Relaxed structures from a DFT study of the CsCl-type IrAl(110) / C11b WSi2(110) junction

They can include metastable forms and reference structures, such as a clean host or a free molecule. Learned potentials proposed many of the starting structures, and made any amorphous part.

The stack (Al55Ir55Si80W40), relaxed in r2SCAN under constraints:
230
Lattice="9.005 0 0 0.5536 15.6125 0 0 0 33" pbc="T T F"
Al 4.503 0 6.5
Ir 6.984 0.71 6.5
Al 0.46 1.419 6.5
Ir 2.941 2.129 6.5
Al 5.422 2.839 6.5
Ir 7.903 3.548 6.5
Al 1.379 4.258 6.5
Ir 3.86 4.968 6.5
Al 6.341 5.677 6.5
Ir 8.822 6.387 6.5
Al 2.298 7.097 6.5
Ir 4.779 7.806 6.5
Al 7.26 8.516 6.5
Ir 0.736 9.226 6.5
Al 3.218 9.935 6.5
Ir 5.699 10.645 6.5
Al 8.18 11.355 6.5
Ir 1.656 12.064 6.5
Al 4.137 12.774 6.5
Ir 6.618 13.483 6.5
Al 9.099 14.193 6.5
Ir 2.575 14.903 6.5
Ir 0 0 8.611
Al 2.481 0.71 8.611
Ir 4.962 1.419 8.611
Al 7.443 2.129 8.611
Ir 0.919 2.839 8.611
Al 3.4 3.548 8.611
Ir 5.881 4.258 8.611
Al 8.363 4.968 8.611
Ir 1.839 5.677 8.611
Al 4.32 6.387 8.611
Ir 6.801 7.097 8.611
Al 0.277 7.806 8.611
Ir 2.758 8.516 8.611
Al 5.239 9.226 8.611
Ir 7.72 9.935 8.611
Al 1.196 10.645 8.611
Ir 3.677 11.355 8.611
Al 6.158 12.064 8.611
Ir 8.639 12.774 8.611
Al 2.115 13.483 8.611
Ir 4.596 14.193 8.611
Al 7.078 14.903 8.611
Ir 7 0.711 10.724
Al 0.465 1.417 10.702
Ir 2.958 2.131 10.718
Al 5.43 2.829 10.692
Ir 7.891 3.544 10.739
Al 1.375 4.256 10.69
Ir 3.866 4.971 10.732
Al 6.342 5.677 10.712
Ir 8.817 6.383 10.732
Al 2.304 7.098 10.69
Ir 4.793 7.81 10.739
Al 7.254 8.525 10.692
Ir 0.72 9.223 10.718
Al 3.212 9.937 10.702
Ir 5.683 10.643 10.724
Al 8.172 11.356 10.694
Ir 1.656 12.06 10.717
Al 4.128 12.774 10.706
Ir 6.618 13.483 10.716
Al 9.108 14.193 10.706
Ir 2.575 14.907 10.717
Al 5.064 15.611 10.694
Ir 0.042 0.005 12.821
Al 2.503 0.717 12.823
Ir 4.997 1.407 12.812
Ir 0.898 2.857 12.795
Al 3.397 3.58 12.824
Ir 5.864 4.226 12.825
Ir 1.84 5.677 12.799
Ir 6.821 7.127 12.825
Al 0.283 7.774 12.824
Ir 2.782 8.497 12.794
Ir 7.687 9.947 12.812
Al 1.176 10.637 12.824
Ir 3.637 11.348 12.822
Al 6.123 12.039 12.811
Ir 8.641 12.759 12.783
Ir 4.595 14.207 12.783
Al 7.113 14.927 12.812
Al 7.459 2.114 12.932
Al 8.347 4.904 12.87
Al 4.338 6.451 12.871
Al 5.225 9.239 12.932
Al 2.116 13.482 12.876
Al 6.343 5.676 14.716
Ir 2.868 2.236 14.817
Ir 0.815 9.118 14.816
Ir 6.618 13.482 14.788
Al 1.362 4.274 14.91
Al 2.321 7.08 14.909
Al 4.061 12.862 14.925
Al 9.175 14.105 14.924
Al 4.566 0.081 14.978
Ir 7.105 0.565 15.028
Al 0.463 1.467 14.955
Al 5.269 2.764 15.006
Ir 3.866 5.047 14.962
Ir 8.821 6.305 14.965
Al 7.42 8.589 15.006
Al 3.22 9.885 14.955
Ir 5.583 10.788 15.025
Al 8.118 11.273 14.977
Ir 1.537 11.971 14.981
Ir 2.692 14.994 14.976
Ir 7.631 3.529 15.231
Ir 5.06 7.824 15.233
Si 1.785 2.968 17.095
Si 1.906 8.39 17.094
Si 1.642 0.467 17.186
W 1.845 5.679 17.247
Si 2.052 10.891 17.19
Si 6.157 0.538 17.255
Si 6.266 3.034 17.337
Si 4.023 4.311 17.288
Si 8.632 4.385 17.292
W 6.349 5.68 17.267
Si 4.063 6.971 17.293
Si 8.674 7.049 17.289
Si 6.43 8.323 17.338
Si 6.539 10.821 17.252
Si 8.894 12.198 17.294
W 6.629 13.49 17.271
Si 4.361 14.774 17.299
W 3.977 1.783 17.414
W 8.45 1.776 17.426
W 4.246 9.581 17.425
W 8.719 9.576 17.414
Si 4.312 12.106 17.399
W 2.126 13.486 17.359
Si 8.942 14.864 17.403
Si 2.93 5.022 19.545
Si 7.45 5.029 19.539
Si 0.763 6.336 19.545
Si 5.248 6.33 19.539
Si 0.58 1.145 19.573
Si 5.068 1.126 19.593
Si 2.855 2.425 19.556
Si 7.377 2.431 19.597
W 0.66 3.748 19.593
W 5.164 3.741 19.58
W 3.033 7.61 19.593
W 7.534 7.618 19.581
Si 0.837 8.933 19.555
Si 5.321 8.928 19.597
Si 3.114 10.214 19.573
Si 7.63 10.233 19.592
W 0.915 11.53 19.589
W 5.436 11.541 19.596
Si 3.205 12.839 19.582
Si 7.719 12.836 19.565
Si 1.044 14.132 19.582
Si 5.535 14.136 19.566
W 3.333 15.441 19.59
W 7.817 15.43 19.598
Si 1.749 3.082 21.847
Si 4.06 4.38 21.84
Si 8.565 4.377 21.83
Si 4.133 6.98 21.83
Si 8.639 6.978 21.839
Si 1.944 8.276 21.847
Si 4.336 12.184 21.846
Si 8.836 12.179 21.84
Si 4.416 14.791 21.841
Si 8.918 14.786 21.846
Si 1.675 0.474 21.853
Si 6.172 0.472 21.86
W 3.959 1.78 21.858
W 8.463 1.771 21.859
Si 6.25 3.085 21.85
W 1.847 5.679 21.852
W 6.349 5.679 21.856
Si 6.449 8.273 21.85
W 4.236 9.587 21.859
W 8.74 9.578 21.858
Si 2.019 10.883 21.853
Si 6.527 10.886 21.86
W 2.124 13.485 21.861
W 6.626 13.485 21.866
Si 0.55 1.128 24.122
Si 5.052 1.128 24.122
Si 2.868 2.422 24.122
Si 7.37 2.422 24.122
W 0.652 3.727 24.122
W 5.155 3.727 24.122
Si 2.94 5.031 24.122
Si 7.442 5.031 24.122
Si 0.755 6.325 24.122
Si 5.257 6.325 24.122
W 3.042 7.63 24.122
W 7.545 7.63 24.122
Si 0.827 8.934 24.122
Si 5.329 8.934 24.122
Si 3.145 10.228 24.122
Si 7.647 10.228 24.122
W 0.929 11.533 24.122
W 5.432 11.533 24.122
Si 3.216 12.838 24.122
Si 7.719 12.838 24.122
Si 1.032 14.131 24.122
Si 5.534 14.131 24.122
W 3.319 15.436 24.122
W 7.821 15.436 24.122
Si 1.673 0.471 26.398
Si 6.175 0.471 26.398
W 3.96 1.775 26.398
W 8.463 1.775 26.398
Si 1.745 3.08 26.398
Si 6.247 3.08 26.398
Si 4.063 4.374 26.398
Si 8.565 4.374 26.398
W 1.847 5.678 26.398
W 6.35 5.678 26.398
Si 4.134 6.983 26.398
Si 8.637 6.983 26.398
Si 1.95 8.277 26.398
Si 6.452 8.277 26.398
W 4.237 9.581 26.398
W 8.739 9.581 26.398
Si 2.022 10.886 26.398
Si 6.524 10.886 26.398
Si 4.339 12.18 26.398
Si 8.842 12.18 26.398
W 2.124 13.485 26.398
W 6.627 13.485 26.398
Si 4.411 14.789 26.398
Si 8.914 14.789 26.398

The stack (Al55Ir55Si80W40), relaxed in r2SCAN under constraints:
230
Lattice="9.005 0 0 0.5536 15.6125 0 0 0 33" pbc="T T F"
Al 4.503 0 6.5
Ir 6.984 0.71 6.5
Al 0.46 1.419 6.5
Ir 2.941 2.129 6.5
Al 5.422 2.839 6.5
Ir 7.903 3.548 6.5
Al 1.379 4.258 6.5
Ir 3.86 4.968 6.5
Al 6.341 5.677 6.5
Ir 8.822 6.387 6.5
Al 2.298 7.097 6.5
Ir 4.779 7.806 6.5
Al 7.26 8.516 6.5
Ir 0.736 9.226 6.5
Al 3.218 9.935 6.5
Ir 5.699 10.645 6.5
Al 8.18 11.355 6.5
Ir 1.656 12.064 6.5
Al 4.137 12.774 6.5
Ir 6.618 13.483 6.5
Al 9.099 14.193 6.5
Ir 2.575 14.903 6.5
Ir 0 0 8.611
Al 2.481 0.71 8.611
Ir 4.962 1.419 8.611
Al 7.443 2.129 8.611
Ir 0.919 2.839 8.611
Al 3.4 3.548 8.611
Ir 5.881 4.258 8.611
Al 8.363 4.968 8.611
Ir 1.839 5.677 8.611
Al 4.32 6.387 8.611
Ir 6.801 7.097 8.611
Al 0.277 7.806 8.611
Ir 2.758 8.516 8.611
Al 5.239 9.226 8.611
Ir 7.72 9.935 8.611
Al 1.196 10.645 8.611
Ir 3.677 11.355 8.611
Al 6.158 12.064 8.611
Ir 8.639 12.774 8.611
Al 2.115 13.483 8.611
Ir 4.596 14.193 8.611
Al 7.078 14.903 8.611
Al 4.498 0.002 10.704
Ir 6.968 0.71 10.731
Al 0.451 1.42 10.697
Ir 2.941 2.123 10.72
Al 5.413 2.837 10.708
Ir 7.903 3.547 10.717
Al 1.388 4.256 10.706
Ir 3.86 4.969 10.716
Al 6.348 5.675 10.692
Ir 8.839 6.389 10.719
Al 2.304 7.094 10.7
Ir 4.794 7.809 10.717
Al 7.266 8.508 10.69
Ir 0.724 9.223 10.738
Al 3.213 9.934 10.69
Ir 5.704 10.649 10.731
Al 8.179 11.357 10.712
Ir 1.65 12.061 10.733
Al 4.142 12.776 10.691
Ir 6.631 13.489 10.741
Al 9.091 14.204 10.694
Ir 2.558 14.9 10.72
Ir 8.968 0.012 12.823
Al 2.459 0.698 12.828
Ir 4.923 1.414 12.828
Al 7.408 2.108 12.829
Ir 0.92 2.825 12.787
Ir 5.88 4.273 12.782
Al 8.398 4.995 12.798
Ir 1.882 5.684 12.817
Al 4.34 6.392 12.821
Ir 6.832 7.086 12.804
Ir 2.736 8.534 12.794
Al 5.235 9.256 12.825
Ir 7.7 9.905 12.824
Ir 3.68 11.352 12.8
Ir 8.656 12.806 12.828
Al 2.121 13.45 12.825
Ir 4.62 14.174 12.796
Al 3.398 3.546 12.877
Al 0.291 7.799 12.92
Al 1.18 10.579 12.87
Al 6.175 12.127 12.872
Al 7.063 14.924 12.946
Al 8.182 11.352 14.718
Ir 7.914 3.579 14.79
Ir 4.703 7.904 14.815
Ir 2.651 14.786 14.821
Al 5.342 2.936 14.923
Al 1.454 4.178 14.929
Al 3.197 9.942 14.911
Al 4.157 12.749 14.911
Al 0.389 1.341 14.982
Ir 2.818 2.028 14.982
Ir 3.974 5.053 14.977
Al 6.397 5.764 14.974
Ir 8.925 6.27 14.984
Al 2.296 7.138 14.956
Al 7.107 8.435 15.004
Ir 5.705 10.718 14.972
Ir 1.655 11.976 14.959
Al 9.258 14.256 15.01
Al 5.054 15.556 14.958
Ir 6.845 0.888 15.081
Ir 0.463 9.206 15.231
Ir 6.896 13.502 15.234
Si 3.611 8.613 17.09
Si 3.731 14.035 17.102
Si 3.319 0.923 17.19
Si 3.461 6.11 17.192
Si 7.987 6.168 17.226
W 3.671 11.329 17.25
Si 7.815 0.841 17.287
Si 1.159 2.226 17.306
W 7.891 3.494 17.275
Si 5.631 4.802 17.29
Si 8.092 8.676 17.34
Si 1.454 10.032 17.297
Si 5.847 9.953 17.291
W 8.172 11.324 17.27
Si 5.891 12.619 17.293
Si 1.491 12.691 17.292
Si 8.255 13.966 17.34
Si 5.581 2.13 17.388
W 3.388 3.519 17.362
Si 1.204 4.886 17.417
W 1.267 7.42 17.423
W 5.803 7.425 17.412
W 1.54 15.219 17.42
W 6.068 15.223 17.434
Si 4.754 10.665 19.548
Si 9.273 10.67 19.542
Si 2.587 11.978 19.549
Si 7.071 11.971 19.543
Si 4.383 0.244 19.579
Si 8.902 0.261 19.603
W 2.186 1.559 19.596
W 6.704 1.569 19.6
Si 4.475 2.868 19.583
Si 8.989 2.864 19.574
Si 2.313 4.162 19.587
Si 6.805 4.165 19.564
W 4.603 5.47 19.589
W 9.086 5.459 19.602
Si 2.403 6.787 19.574
Si 6.893 6.767 19.589
Si 4.68 8.067 19.555
Si 9.2 8.071 19.598
W 2.484 9.391 19.594
W 6.987 9.383 19.583
W 4.857 13.252 19.598
W 9.358 13.259 19.585
Si 2.662 14.574 19.561
Si 7.144 14.568 19.603
Si 1.101 2.209 21.846
Si 1.182 4.817 21.85
Si 5.686 4.821 21.842
Si 3.573 8.723 21.85
Si 1.384 10.019 21.833
Si 5.883 10.021 21.843
Si 1.457 12.619 21.844
Si 5.956 12.622 21.835
Si 3.289 0.913 21.858
Si 7.796 0.915 21.864
Si 5.604 2.214 21.851
W 3.394 3.515 21.865
W 7.895 3.515 21.87
Si 3.498 6.116 21.855
Si 7.995 6.114 21.863
W 1.281 7.413 21.862
W 5.783 7.422 21.86
Si 8.073 8.727 21.853
W 3.67 11.32 21.856
W 8.172 11.32 21.861
Si 3.768 13.917 21.851
Si 8.272 13.914 21.855
W 1.558 15.219 21.863
W 6.059 15.229 21.863
Si 4.413 0.258 24.127
Si 8.916 0.258 24.127
W 2.198 1.563 24.127
W 6.7 1.563 24.127
Si 4.485 2.867 24.127
Si 8.988 2.867 24.127
Si 2.301 4.161 24.127
Si 6.803 4.161 24.127
W 4.588 5.466 24.127
W 9.09 5.466 24.127
Si 2.372 6.77 24.127
Si 6.875 6.77 24.127
Si 4.69 8.064 24.127
Si 9.193 8.064 24.127
W 2.475 9.369 24.127
W 6.977 9.369 24.127
Si 4.762 10.674 24.127
Si 9.264 10.674 24.127
Si 2.577 11.967 24.127
Si 7.08 11.967 24.127
W 4.864 13.272 24.127
W 9.367 13.272 24.127
Si 2.649 14.577 24.127
Si 7.152 14.577 24.127
Si 3.29 0.916 26.403
Si 7.793 0.916 26.403
Si 1.106 2.21 26.403
Si 5.608 2.21 26.403
W 3.393 3.514 26.403
W 7.895 3.514 26.403
Si 1.177 4.819 26.403
Si 5.68 4.819 26.403
Si 3.495 6.113 26.403
Si 7.998 6.113 26.403
W 1.28 7.417 26.403
W 5.782 7.417 26.403
Si 3.567 8.722 26.403
Si 8.07 8.722 26.403
Si 1.383 10.016 26.403
Si 5.885 10.016 26.403
W 3.67 11.32 26.403
W 8.172 11.32 26.403
Si 1.454 12.625 26.403
Si 5.957 12.625 26.403
Si 3.772 13.919 26.403
Si 8.275 13.919 26.403
W 1.557 15.224 26.403
W 6.059 15.224 26.403

The stack (Al55Ir55Si80W40), relaxed in r2SCAN under constraints:
230
Lattice="9.005 0 0 0.5536 15.6125 0 0 0 33" pbc="T T F"
Al 4.503 0 6.5
Ir 6.984 0.71 6.5
Al 0.46 1.419 6.5
Ir 2.941 2.129 6.5
Al 5.422 2.839 6.5
Ir 7.903 3.548 6.5
Al 1.379 4.258 6.5
Ir 3.86 4.968 6.5
Al 6.341 5.677 6.5
Ir 8.822 6.387 6.5
Al 2.298 7.097 6.5
Ir 4.779 7.806 6.5
Al 7.26 8.516 6.5
Ir 0.736 9.226 6.5
Al 3.218 9.935 6.5
Ir 5.699 10.645 6.5
Al 8.18 11.355 6.5
Ir 1.656 12.064 6.5
Al 4.137 12.774 6.5
Ir 6.618 13.483 6.5
Al 9.099 14.193 6.5
Ir 2.575 14.903 6.5
Ir 0 0 8.611
Al 2.481 0.71 8.611
Ir 4.962 1.419 8.611
Al 7.443 2.129 8.611
Ir 0.919 2.839 8.611
Al 3.4 3.548 8.611
Ir 5.881 4.258 8.611
Al 8.363 4.968 8.611
Ir 1.839 5.677 8.611
Al 4.32 6.387 8.611
Ir 6.801 7.097 8.611
Al 0.277 7.806 8.611
Ir 2.758 8.516 8.611
Al 5.239 9.226 8.611
Ir 7.72 9.935 8.611
Al 1.196 10.645 8.611
Ir 3.677 11.355 8.611
Al 6.158 12.064 8.611
Ir 8.639 12.774 8.611
Al 2.115 13.483 8.611
Ir 4.596 14.193 8.611
Al 7.078 14.903 8.611
Al 4.494 0.002 10.707
Ir 6.984 0.711 10.717
Al 0.469 1.421 10.708
Ir 2.941 2.135 10.72
Al 5.431 2.838 10.698
Ir 7.919 3.548 10.731
Al 1.384 4.256 10.704
Ir 3.878 4.97 10.719
Al 6.35 5.666 10.694
Ir 8.81 6.381 10.741
Al 2.293 7.095 10.691
Ir 4.785 7.81 10.733
Al 7.261 8.514 10.712
Ir 0.731 9.222 10.731
Al 3.222 9.937 10.69
Ir 5.712 10.648 10.738
Al 8.174 11.362 10.69
Ir 1.641 12.062 10.717
Al 4.131 12.776 10.7
Ir 6.601 13.481 10.719
Al 9.092 14.195 10.691
Ir 2.575 14.901 10.716
Ir 4.962 1.433 12.787
Al 7.479 2.151 12.83
Ir 0.959 2.844 12.828
Al 3.423 3.56 12.827
Ir 5.92 4.246 12.823
Ir 1.815 5.697 12.797
Al 4.315 6.421 12.824
Ir 6.785 7.065 12.828
Ir 2.755 8.519 12.799
Ir 7.741 9.965 12.824
Al 1.201 10.615 12.824
Ir 3.699 11.336 12.793
Ir 8.608 12.784 12.804
Al 2.096 13.478 12.82
Ir 4.554 14.187 12.818
Al 7.042 14.875 12.798
Ir 0.556 15.597 12.782
Al 2.484 0.711 12.878
Al 8.378 4.945 12.949
Al 9.266 7.744 12.872
Al 5.256 9.291 12.869
Al 6.144 12.071 12.921
Al 7.259 8.519 14.717
Ir 6.972 0.678 14.79
Ir 3.786 5.087 14.821
Ir 1.733 11.967 14.814
Al 4.425 0.081 14.928
Al 0.543 1.32 14.922
Al 2.28 7.122 14.91
Al 3.238 9.929 14.91
Ir 3.066 2.233 14.981
Al 5.495 2.92 14.984
Al 1.384 4.314 14.958
Al 6.182 5.62 15.009
Ir 4.781 7.896 14.957
Ir 0.732 9.153 14.973
Al 8.335 11.437 15.003
Al 4.141 12.73 14.956
Ir 6.514 13.603 14.986
Al 9.041 14.11 14.972
Ir 2.46 14.814 14.979
Ir 8.048 3.364 15.088
Ir 8.547 6.369 15.233
Ir 5.976 10.666 15.233
Si 2.708 5.837 17.101
Si 2.828 11.259 17.091
Si 2.567 3.337 17.191
W 2.767 8.543 17.249
Si 7.457 13.705 17.226
Si 2.979 13.762 17.193
W 7.002 0.769 17.275
Si 4.728 2.034 17.307
Si 7.075 3.418 17.291
Si 7.189 5.906 17.338
Si 4.948 7.183 17.291
Si 0.548 7.252 17.293
W 7.274 8.549 17.269
Si 4.984 9.839 17.298
Si 0.593 9.92 17.29
Si 7.352 11.196 17.34
Si 0.809 15.071 17.288
W 2.499 0.741 17.361
Si 0.303 2.131 17.384
W 0.37 4.649 17.433
W 4.9 4.654 17.419
W 0.636 12.447 17.411
W 5.171 12.451 17.423
Si 5.237 14.984 17.412
Si 3.853 7.894 19.549
Si 8.374 7.902 19.543
Si 1.685 9.208 19.548
Si 6.172 9.202 19.541
Si 3.574 0.098 19.586
Si 8.086 0.096 19.563
Si 1.412 1.392 19.582
Si 5.903 1.396 19.573
W 3.701 2.701 19.595
W 8.187 2.692 19.6
Si 1.504 4.016 19.578
Si 5.989 4 19.603
Si 3.778 5.299 19.561
Si 8.301 5.305 19.603
W 1.583 6.621 19.599
W 6.087 6.613 19.584
W 3.956 10.483 19.594
W 8.458 10.49 19.583
Si 1.759 11.806 19.555
Si 6.245 11.803 19.597
Si 4.037 13.086 19.573
Si 8.551 13.106 19.588
W 1.837 14.403 19.588
W 6.359 14.415 19.601
Si 4.784 2.052 21.846
Si 0.483 7.251 21.834
Si 4.983 7.253 21.843
Si 0.556 9.851 21.842
Si 5.056 9.854 21.833
Si 2.866 11.149 21.849
Si 0.753 15.052 21.842
Si 5.258 15.056 21.849
W 2.492 0.745 21.864
W 6.995 0.745 21.869
Si 0.281 2.046 21.85
Si 2.596 3.347 21.858
Si 7.095 3.345 21.863
W 0.38 4.644 21.863
W 4.881 4.654 21.863
Si 2.671 5.955 21.851
Si 7.173 5.958 21.855
W 2.77 8.552 21.856
W 7.272 8.552 21.86
Si 7.371 11.146 21.852
W 0.656 12.451 21.859
W 5.158 12.459 21.861
Si 2.941 13.756 21.855
Si 7.449 13.759 21.862
Si 3.584 0.099 24.126
Si 8.087 0.099 24.126
Si 1.399 1.393 24.126
Si 5.902 1.393 24.126
W 3.687 2.697 24.126
W 8.189 2.697 24.126
Si 1.471 4.002 24.126
Si 5.974 4.002 24.126
Si 3.789 5.296 24.126
Si 8.292 5.296 24.126
W 1.574 6.6 24.126
W 6.076 6.6 24.126
Si 3.861 7.905 24.126
Si 8.363 7.905 24.126
Si 1.676 9.199 24.126
Si 6.179 9.199 24.126
W 3.963 10.503 24.126
W 8.466 10.503 24.126
Si 1.748 11.808 24.126
Si 6.251 11.808 24.126
Si 4.066 13.102 24.126
Si 8.568 13.102 24.126
W 1.851 14.407 24.126
W 6.353 14.407 24.126
W 2.492 0.746 26.402
W 6.994 0.746 26.402
Si 0.276 2.05 26.402
Si 4.779 2.05 26.402
Si 2.594 3.344 26.402
Si 7.097 3.344 26.402
W 0.379 4.649 26.402
W 4.881 4.649 26.402
Si 2.666 5.953 26.402
Si 7.169 5.953 26.402
Si 0.481 7.247 26.402
Si 4.984 7.247 26.402
W 2.769 8.552 26.402
W 7.271 8.552 26.402
Si 0.553 9.857 26.402
Si 5.056 9.857 26.402
Si 2.871 11.15 26.402
Si 7.374 11.15 26.402
W 0.656 12.455 26.402
W 5.158 12.455 26.402
Si 2.943 13.76 26.402
Si 7.445 13.76 26.402
Si 0.758 15.053 26.402
Si 5.261 15.053 26.402

The stack (Al54Ir54Si80W40), relaxed in r2SCAN under constraints:
228
Lattice="9.005 0 0 0.5536 15.6125 0 0 0 33" pbc="T T F"
Al 4.503 0 6.5
Ir 6.984 0.71 6.5
Al 0.46 1.419 6.5
Ir 2.941 2.129 6.5
Al 5.422 2.839 6.5
Ir 7.903 3.548 6.5
Al 1.379 4.258 6.5
Ir 3.86 4.968 6.5
Al 6.341 5.677 6.5
Ir 8.822 6.387 6.5
Al 2.298 7.097 6.5
Ir 4.779 7.806 6.5
Al 7.26 8.516 6.5
Ir 0.736 9.226 6.5
Al 3.218 9.935 6.5
Ir 5.699 10.645 6.5
Al 8.18 11.355 6.5
Ir 1.656 12.064 6.5
Al 4.137 12.774 6.5
Ir 6.618 13.483 6.5
Al 9.099 14.193 6.5
Ir 2.575 14.903 6.5
Ir 0 0 8.611
Al 2.481 0.71 8.611
Ir 4.962 1.419 8.611
Al 7.443 2.129 8.611
Ir 0.919 2.839 8.611
Al 3.4 3.548 8.611
Ir 5.881 4.258 8.611
Al 8.363 4.968 8.611
Ir 1.839 5.677 8.611
Al 4.32 6.387 8.611
Ir 6.801 7.097 8.611
Al 0.277 7.806 8.611
Ir 2.758 8.516 8.611
Al 5.239 9.226 8.611
Ir 7.72 9.935 8.611
Al 1.196 10.645 8.611
Ir 3.677 11.355 8.611
Al 6.158 12.064 8.611
Ir 8.639 12.774 8.611
Al 2.115 13.483 8.611
Ir 4.596 14.193 8.611
Al 7.078 14.903 8.611
Al 4.518 0.025 10.714
Ir 7.018 0.712 10.715
Al 0.469 1.428 10.712
Ir 2.944 2.141 10.722
Al 5.427 2.845 10.698
Ir 7.893 3.542 10.733
Al 1.373 4.252 10.696
Ir 3.858 4.964 10.715
Al 6.326 5.666 10.73
Ir 8.807 6.386 10.73
Al 2.293 7.081 10.696
Ir 4.766 7.81 10.726
Al 7.241 8.514 10.699
Ir 0.715 9.211 10.724
Al 3.208 9.924 10.704
Ir 5.684 10.642 10.717
Al 8.173 11.351 10.688
Ir 1.662 12.062 10.7
Al 4.135 12.782 10.708
Ir 6.617 13.486 10.713
Al 9.116 14.199 10.703
Ir 2.587 14.917 10.72
Ir 0.058 0.011 12.824
Ir 4.988 1.432 12.776
Ir 0.877 2.872 12.805
Ir 5.852 4.241 12.813
Ir 1.822 5.654 12.799
Ir 6.805 7.118 12.824
Ir 2.756 8.474 12.794
Ir 7.682 9.952 12.801
Al 1.18 10.638 12.798
Ir 3.651 11.341 12.79
Al 6.131 12.019 12.82
Ir 8.657 12.761 12.752
Al 2.151 13.521 12.841
Ir 4.613 14.223 12.797
Al 7.108 14.93 12.795
Al 2.512 0.761 12.881
Al 3.43 3.577 12.885
Al 8.333 4.943 12.881
Al 4.325 6.4 12.872
Al 9.251 7.711 12.91
Al 5.214 9.216 12.918
Al 7.421 2.121 12.96
Al 6.428 5.63 14.736
Ir 0.786 9.178 14.809
Ir 6.646 13.429 14.775
Al 4.572 0.272 14.926
Ir 2.804 2.298 14.893
Al 1.199 4.317 14.92
Al 2.088 6.972 14.891
Al 7.391 8.529 14.943
Al 3.199 9.837 14.889
Ir 1.654 12.044 14.873
Al 4.132 12.86 14.894
Al 9.228 14.082 14.88
Ir 7.098 0.425 15.011
Al 0.416 1.5 14.951
Al 8.138 11.269 14.957
Ir 3.802 5.09 15.054
Ir 5.516 10.743 15.087
Ir 2.763 15.007 15.105
Ir 7.384 3.345 15.249
Ir 4.986 7.766 15.165
Si 1.812 10.649 17.027
Si 1.557 2.778 17.091
Si 5.965 2.755 17.104
Si 8.456 4.253 17.138
Si 1.696 8.13 17.074
Si 5.94 0.287 17.164
Si 3.792 3.992 17.177
W 6.114 5.464 17.239
Si 3.885 6.753 17.184
W 6.348 13.16 17.246
Si 4.141 14.508 17.239
Si 1.349 0.228 17.251
W 3.709 1.456 17.348
W 1.659 5.462 17.283
Si 8.423 6.758 17.274
Si 6.259 8.098 17.257
Si 6.348 10.573 17.3
W 1.838 13.257 17.328
Si 8.663 14.654 17.279
W 8.232 1.584 17.386
W 8.518 9.333 17.362
W 4.049 9.373 17.382
Si 4.055 11.871 17.37
Si 8.623 11.964 17.387
Si 4.835 0.893 19.53
Si 2.626 2.188 19.505
Si 7.129 2.212 19.514
W 0.427 3.516 19.536
W 4.927 3.492 19.53
Si 2.72 4.789 19.483
Si 7.215 4.786 19.461
Si 0.542 6.106 19.515
Si 5.019 6.082 19.48
W 7.315 7.39 19.545
Si 0.62 8.695 19.513
Si 5.099 8.681 19.547
Si 2.887 9.979 19.522
Si 2.959 12.595 19.546
Si 0.788 13.905 19.538
Si 5.297 13.894 19.528
W 3.087 15.192 19.542
W 7.577 15.194 19.544
Si 0.328 0.918 19.551
W 2.82 7.391 19.553
Si 7.415 9.986 19.57
W 0.686 11.291 19.572
W 5.202 11.299 19.573
Si 7.476 12.602 19.552
Si 1.438 0.24 21.805
Si 5.939 0.239 21.806
W 3.725 1.539 21.813
W 8.226 1.537 21.815
Si 1.517 2.849 21.794
Si 6.019 2.848 21.792
Si 3.832 4.141 21.781
Si 8.332 4.141 21.778
W 1.617 5.44 21.814
W 6.119 5.442 21.81
Si 3.906 6.74 21.783
Si 8.41 6.737 21.794
Si 1.718 8.036 21.798
Si 6.218 8.034 21.811
W 4.007 9.35 21.82
W 8.51 9.338 21.826
Si 1.793 10.644 21.82
Si 6.295 10.645 21.823
Si 4.1 11.946 21.807
Si 8.605 11.942 21.801
W 1.889 13.252 21.824
W 6.392 13.251 21.828
Si 4.182 14.552 21.8
Si 8.681 14.554 21.803
Si 0.319 0.891 24.079
Si 4.821 0.891 24.079
Si 2.637 2.185 24.079
Si 7.139 2.185 24.079
W 0.421 3.489 24.079
W 4.924 3.489 24.079
Si 2.708 4.794 24.079
Si 7.211 4.794 24.079
Si 0.524 6.088 24.079
Si 5.026 6.088 24.079
W 2.811 7.392 24.079
W 7.313 7.392 24.079
Si 0.595 8.697 24.079
Si 5.098 8.697 24.079
Si 2.913 9.991 24.079
Si 7.416 9.991 24.079
W 0.698 11.296 24.079
W 5.2 11.296 24.079
Si 2.985 12.6 24.079
Si 7.488 12.6 24.079
Si 0.8 13.894 24.079
Si 5.303 13.894 24.079
W 3.088 15.199 24.079
W 7.59 15.199 24.079
Si 1.442 0.233 26.355
Si 5.944 0.233 26.355
W 3.729 1.538 26.355
W 8.231 1.538 26.355
Si 1.513 2.842 26.355
Si 6.016 2.842 26.355
Si 3.831 4.136 26.355
Si 8.334 4.136 26.355
W 1.616 5.441 26.355
W 6.118 5.441 26.355
Si 3.903 6.745 26.355
Si 8.406 6.745 26.355
Si 1.718 8.039 26.355
Si 6.221 8.039 26.355
W 4.006 9.344 26.355
W 8.508 9.344 26.355
Si 1.79 10.649 26.355
Si 6.293 10.649 26.355
Si 4.108 11.942 26.355
Si 8.611 11.942 26.355
W 1.893 13.247 26.355
W 6.395 13.247 26.355
Si 4.18 14.552 26.355
Si 8.682 14.552 26.355
